Relaxed crystal structures

ScTi2N2 (C2/m), relaxed in r2SCAN:
{"group": "C2/m", "cell": {"a": 9.827, "b": 4.366, "c": 6.109, "beta": 112.2}, "sites": [["Sc", "4i", 0.3319, 0, 0.4126], ["Ti", "4i", 0.6543, 0, 0.0929], ["Ti", "4i", -0.0129, 0, 0.2596], ["N", "4i", 0.4965, 0, 0.2395], ["N", "4i", 0.8334, 0, 0.412]]}

Ti3N2 (C2/m), relaxed in r2SCAN:
{"group": "C2/m", "cell": {"a": 9.497, "b": 4.205, "c": 5.999, "beta": 109.82}, "sites": [["Ti", "4i", 0.338, 0, 0.4273], ["Ti", "4i", 0.658, 0, 0.0878], ["Ti", "4i", -0.0044, 0, 0.2632], ["N", "4i", 0.4965, 0, 0.2472], ["N", "4i", 0.8316, 0, 0.414]]}
